Relaxed structures from a DFT study of these cases, among others:
- a bilayer of MoSSe (Se-Mo-S from the bottom) on MoSe2 in AbA BaB stacking; sites lettered from the bottom, anions in capitals, strained to a common lattice
- a bilayer of MoSSe (Se-Mo-S from the bottom) on MoSe2 in AbA CbC stacking; sites lettered from the bottom, anions in capitals, strained to a common lattice
- a bilayer of MoSSe (Se-Mo-S from the bottom) on MoSe2 midway between AbA BaB and AbA CbC stacking; sites lettered from the bottom, anions in capitals, strained to a common lattice
- a bilayer of MoSSe (Se-Mo-S from the bottom) on MoSe2 in AbA AcA stacking; sites lettered from the bottom, anions in capitals, strained to a common lattice
- a bilayer of MoSSe (Se-Mo-S from the bottom) on MoSe2 sliding from AbA BaB to AbA CbC stacking; sites lettered from the bottom, anions in capitals, strained to a common lattice
- a bilayer of MoSSe (Se-Mo-S from the bottom) on MoSe2 with its upper layer shifted 1/6 of the cell's long diagonal from AbA AcA stacking; sites lettered from the bottom, anions in capitals, strained to a common lattice
- a bilayer of MoSSe (Se-Mo-S from the bottom) on MoSe2 with its upper layer shifted 5/12 of the cell's long diagonal from AbA AcA stacking; sites lettered from the bottom, anions in capitals, strained to a common lattice
- a bilayer of MoSSe (Se-Mo-S from the bottom) on MoSe2 with its upper layer shifted 7/12 of the cell's long diagonal from AbA AcA stacking; sites lettered from the bottom, anions in capitals, strained to a common lattice

They can include metastable forms, forms that only their symmetry keeps from distorting, and reference structures, such as a clean host or a free molecule. Many lattices were held, and may come from another functional.

A free-standing sheet (2 Mo, 1 S and 3 Se atoms), relaxed in r2SCAN+rVV10:
6
Lattice="2.8296 -1.6337 0 2.8296 1.6337 0 0 0 24" pbc="T T F"
Se 0 0 6.803
Mo 1.886 0 8.476
Se 0 0 10.15
Se 0 0 13.997
Mo 3.773 0 15.682
S 0 0 17.197

A free-standing sheet (2 Mo, 1 S and 3 Se atoms), relaxed in r2SCAN+rVV10 with the layers' lateral shift held:
6
Lattice="2.8296 -1.6337 0 2.8296 1.6337 0 0 0 24" pbc="T T F"
Se 0.002 0 6.921
Mo 1.886 0 8.593
Se 5.657 0 10.267
Se 0.946 0 13.879
Mo 4.716 0 15.564
S 0.941 0 17.079

A free-standing sheet (2 Mo, 1 S and 3 Se atoms), relaxed in r2SCAN+rVV10:
6
Lattice="2.8296 -1.6337 0 2.8296 1.6337 0 0 0 24" pbc="T T F"
Se 0 0 7.091
Mo 1.886 0 8.764
Se 0 0 10.438
Se 1.886 0 13.709
Mo 0 0 15.393
S 1.886 0 16.909

A free-standing sheet (2 Mo, 1 S and 3 Se atoms), relaxed in r2SCAN+rVV10 with the layers' lateral shift held:
6
Lattice="2.8296 -1.6337 0 2.8296 1.6337 0 0 0 24" pbc="T T F"
Se 5.658 0 7.059
Mo 1.887 0 8.731
Se 0.001 0 10.405
Se 2.357 0 13.741
Mo 0.472 0 15.426
S 2.359 0 16.941

A free-standing sheet (2 Mo, 1 S and 3 Se atoms), relaxed in r2SCAN+rVV10 with the layers' lateral shift held:
6
Lattice="2.8296 -1.6337 0 2.8296 1.6337 0 0 0 24" pbc="T T F"
Se 5.658 0 7.022
Mo 1.887 0 8.694
Se 0.001 0 10.368
Se 2.829 0 13.778
Mo 0.943 0 15.463
S 2.83 0 16.978

A free-standing sheet (2 Mo, 1 S and 3 Se atoms), relaxed in r2SCAN+rVV10 with the layers' lateral shift held:
6
Lattice="2.8296 -1.6337 0 2.8296 1.6337 0 0 0 24" pbc="T T F"
Se 0 0 7.022
Mo 1.887 0 8.695
Se -0.001 0 10.368
Se 3.302 0 13.779
Mo 1.415 0 15.463
S 3.301 0 16.978

A free-standing sheet (2 Mo, 1 S and 3 Se atoms), relaxed in r2SCAN+rVV10:
6
Lattice="2.8296 -1.6337 0 2.8296 1.6337 0 0 0 24" pbc="T T F"
Se 0 0 7.037
Mo 1.886 0 8.71
Se 0 0 10.383
Se 3.773 0 13.763
Mo 1.886 0 15.447
S 3.773 0 16.963

A free-standing sheet (2 Mo, 1 S and 3 Se atoms), relaxed in r2SCAN+rVV10 with the layers' lateral shift held:
6
Lattice="2.8296 -1.6337 0 2.8296 1.6337 0 0 0 24" pbc="T T F"
Se 5.657 0 6.907
Mo 1.886 0 8.58
Se 0.002 0 10.254
Se 4.714 0 13.893
Mo 2.83 0 15.577
S 4.718 0 17.093

A free-standing sheet (2 Mo, 1 S and 3 Se atoms), relaxed in rev-vdW-DF2:
6
Lattice="2.8226 -1.6296 0 2.8226 1.6296 0 0 0 24" pbc="T T F"
Se 0 0 6.813
Mo 1.882 0 8.504
Se 0 0 10.197
Se 0 0 13.957
Mo 3.763 0 15.66
S 0 0 17.187

A free-standing sheet (2 Mo, 1 S and 3 Se atoms), relaxed in rev-vdW-DF2 with the layers' lateral shift held:
6
Lattice="2.8226 -1.6296 0 2.8226 1.6296 0 0 0 24" pbc="T T F"
Se 0.003 0 6.93
Mo 1.882 0 8.621
Se 5.643 0 10.314
Se 0.944 0 13.84
Mo 4.704 0 15.544
S 0.938 0 17.07

A free-standing sheet (2 Mo, 1 S and 3 Se atoms), relaxed in rev-vdW-DF2:
6
Lattice="2.8226 -1.6296 0 2.8226 1.6296 0 0 0 24" pbc="T T F"
Se 0 0 7.105
Mo 1.882 0 8.795
Se 0 0 10.488
Se 1.882 0 13.665
Mo 0 0 15.369
S 1.882 0 16.896

A free-standing sheet (2 Mo, 1 S and 3 Se atoms), relaxed in rev-vdW-DF2 with the layers' lateral shift held:
6
Lattice="2.8226 -1.6296 0 2.8226 1.6296 0 0 0 24" pbc="T T F"
Se 5.643 0 7.07
Mo 1.882 0 8.76
Se 0.002 0 10.454
Se 2.35 0 13.7
Mo 0.47 0 15.404
S 2.354 0 16.93

A free-standing sheet (2 Mo, 1 S and 3 Se atoms), relaxed in rev-vdW-DF2 with the layers' lateral shift held:
6
Lattice="2.8226 -1.6296 0 2.8226 1.6296 0 0 0 24" pbc="T T F"
Se 5.644 0 7.028
Mo 1.882 0 8.718
Se 0.001 0 10.411
Se 2.822 0 13.742
Mo 0.941 0 15.446
S 2.824 0 16.972

A free-standing sheet (2 Mo, 1 S and 3 Se atoms), relaxed in rev-vdW-DF2 with the layers' lateral shift held:
6
Lattice="2.8226 -1.6296 0 2.8226 1.6296 0 0 0 24" pbc="T T F"
Se 0 0 7.027
Mo 1.882 0 8.718
Se 0 0 10.411
Se 3.293 0 13.743
Mo 1.411 0 15.446
S 3.293 0 16.973

A free-standing sheet (2 Mo, 1 S and 3 Se atoms), relaxed in rev-vdW-DF2:
6
Lattice="2.8226 -1.6296 0 2.8226 1.6296 0 0 0 24" pbc="T T F"
Se 0 0 7.045
Mo 1.882 0 8.737
Se 0 0 10.429
Se 3.763 0 13.725
Mo 1.882 0 15.427
S 3.763 0 16.955

A free-standing sheet (2 Mo, 1 S and 3 Se atoms), relaxed in rev-vdW-DF2 with the layers' lateral shift held:
6
Lattice="2.8226 -1.6296 0 2.8226 1.6296 0 0 0 24" pbc="T T F"
Se 5.643 0 6.912
Mo 1.882 0 8.603
Se 0.002 0 10.296
Se 4.702 0 13.858
Mo 2.823 0 15.561
S 4.706 0 17.088

A free-standing sheet (2 Mo, 1 S and 3 Se atoms), relaxed in optB86b-vdW:
6
Lattice="2.8204 -1.6283 0 2.8204 1.6283 0 0 0 24" pbc="T T F"
Se 0 0 6.809
Mo 1.88 0 8.501
Se 0 0 10.194
Se 0 0 13.96
Mo 3.76 0 15.664
S 0 0 17.191

A free-standing sheet (2 Mo, 1 S and 3 Se atoms), relaxed in optB86b-vdW with the layers' lateral shift held:
6
Lattice="2.8204 -1.6283 0 2.8204 1.6283 0 0 0 24" pbc="T T F"
Se 0.003 0 6.925
Mo 1.88 0 8.616
Se 5.638 0 10.309
Se 0.943 0 13.844
Mo 4.701 0 15.548
S 0.938 0 17.076

A free-standing sheet (2 Mo, 1 S and 3 Se atoms), relaxed in optB86b-vdW:
6
Lattice="2.8204 -1.6283 0 2.8204 1.6283 0 0 0 24" pbc="T T F"
Se 0 0 7.098
Mo 1.88 0 8.789
Se 0 0 10.483
Se 1.88 0 13.671
Mo 0 0 15.375
S 1.88 0 16.902

A free-standing sheet (2 Mo, 1 S and 3 Se atoms), relaxed in optB86b-vdW with the layers' lateral shift held:
6
Lattice="2.8204 -1.6283 0 2.8204 1.6283 0 0 0 24" pbc="T T F"
Se 5.639 0 7.062
Mo 1.881 0 8.753
Se 0.002 0 10.447
Se 2.349 0 13.706
Mo 0.47 0 15.411
S 2.352 0 16.938

A free-standing sheet (2 Mo, 1 S and 3 Se atoms), relaxed in optB86b-vdW with the layers' lateral shift held:
6
Lattice="2.8204 -1.6283 0 2.8204 1.6283 0 0 0 24" pbc="T T F"
Se 5.64 0 7.02
Mo 1.881 0 8.712
Se 0.001 0 10.405
Se 2.82 0 13.749
Mo 0.94 0 15.452
S 2.821 0 16.98

A free-standing sheet (2 Mo, 1 S and 3 Se atoms), relaxed in optB86b-vdW with the layers' lateral shift held:
6
Lattice="2.8204 -1.6283 0 2.8204 1.6283 0 0 0 24" pbc="T T F"
Se 0 0 7.022
Mo 1.88 0 8.714
Se 0 0 10.406
Se 3.291 0 13.747
Mo 1.41 0 15.451
S 3.29 0 16.978

A free-standing sheet (2 Mo, 1 S and 3 Se atoms), relaxed in optB86b-vdW:
6
Lattice="2.8204 -1.6283 0 2.8204 1.6283 0 0 0 24" pbc="T T F"
Se 0 0 7.038
Mo 1.88 0 8.73
Se 0 0 10.422
Se 3.76 0 13.731
Mo 1.88 0 15.434
S 3.76 0 16.962

A free-standing sheet (2 Mo, 1 S and 3 Se atoms), relaxed in optB86b-vdW with the layers' lateral shift held:
6
Lattice="2.8204 -1.6283 0 2.8204 1.6283 0 0 0 24" pbc="T T F"
Se 5.639 0 6.906
Mo 1.88 0 8.597
Se 0.002 0 10.291
Se 4.699 0 13.863
Mo 2.821 0 15.567
S 4.702 0 17.094

A free-standing sheet (2 Mo, 1 S and 3 Se atoms), relaxed in LDA:
6
Lattice="2.7812 -1.6057 0 2.7812 1.6057 0 0 0 24" pbc="T T F"
Se 0 0 6.845
Mo 1.854 0 8.519
Se 0 0 10.195
Se 0 0 13.956
Mo 3.708 0 15.643
S 0 0 17.155

A free-standing sheet (2 Mo, 1 S and 3 Se atoms), relaxed in LDA with the layers' lateral shift held:
6
Lattice="2.7812 -1.6057 0 2.7812 1.6057 0 0 0 24" pbc="T T F"
Se 0.002 0 6.981
Mo 1.854 0 8.655
Se 5.56 0 10.331
Se 0.929 0 13.82
Mo 4.635 0 15.507
S 0.925 0 17.019

A free-standing sheet (2 Mo, 1 S and 3 Se atoms), relaxed in LDA:
6
Lattice="2.7812 -1.6057 0 2.7812 1.6057 0 0 0 24" pbc="T T F"
Se 0 0 7.195
Mo 1.854 0 8.868
Se 0 0 10.546
Se 1.854 0 13.605
Mo 0 0 15.294
S 1.854 0 16.805

A free-standing sheet (2 Mo, 1 S and 3 Se atoms), relaxed in LDA with the layers' lateral shift held:
6
Lattice="2.7812 -1.6057 0 2.7812 1.6057 0 0 0 24" pbc="T T F"
Se 5.56 0 7.153
Mo 1.855 0 8.827
Se 0.002 0 10.505
Se 2.316 0 13.647
Mo 0.463 0 15.335
S 2.32 0 16.847

A free-standing sheet (2 Mo, 1 S and 3 Se atoms), relaxed in LDA with the layers' lateral shift held:
6
Lattice="2.7812 -1.6057 0 2.7812 1.6057 0 0 0 24" pbc="T T F"
Se 5.561 0 7.097
Mo 1.854 0 8.771
Se 0.001 0 10.448
Se 2.78 0 13.703
Mo 0.927 0 15.391
S 2.782 0 16.903

A free-standing sheet (2 Mo, 1 S and 3 Se atoms), relaxed in LDA with the layers' lateral shift held:
6
Lattice="2.7812 -1.6057 0 2.7812 1.6057 0 0 0 24" pbc="T T F"
Se 0 0 7.088
Mo 1.854 0 8.763
Se 0 0 10.438
Se 3.245 0 13.713
Mo 1.39 0 15.4
S 3.245 0 16.912

A free-standing sheet (2 Mo, 1 S and 3 Se atoms), relaxed in LDA:
6
Lattice="2.7812 -1.6057 0 2.7812 1.6057 0 0 0 24" pbc="T T F"
Se 0 0 7.104
Mo 1.854 0 8.779
Se 0 0 10.454
Se 3.708 0 13.697
Mo 1.854 0 15.384
S 3.708 0 16.896

A free-standing sheet (2 Mo, 1 S and 3 Se atoms), relaxed in LDA with the layers' lateral shift held:
6
Lattice="2.7812 -1.6057 0 2.7812 1.6057 0 0 0 24" pbc="T T F"
Se 5.561 0 6.954
Mo 1.854 0 8.629
Se 0.001 0 10.305
Se 4.634 0 13.847
Mo 2.781 0 15.534
S 4.636 0 17.046

A free-standing sheet (2 Mo, 1 S and 3 Se atoms), relaxed in r2SCAN+rVV10 with the layers' lateral shift held:
6
Lattice="2.8296 -1.6337 0 2.8296 1.6337 0 0 0 24" pbc="T T F"
Se 2.829 1.631 6.978
Mo 1.887 0 8.651
Se 2.83 -1.63 10.325
Se 2.829 0.405 13.822
Mo 0.943 0.409 15.507
S 2.83 0.411 17.022
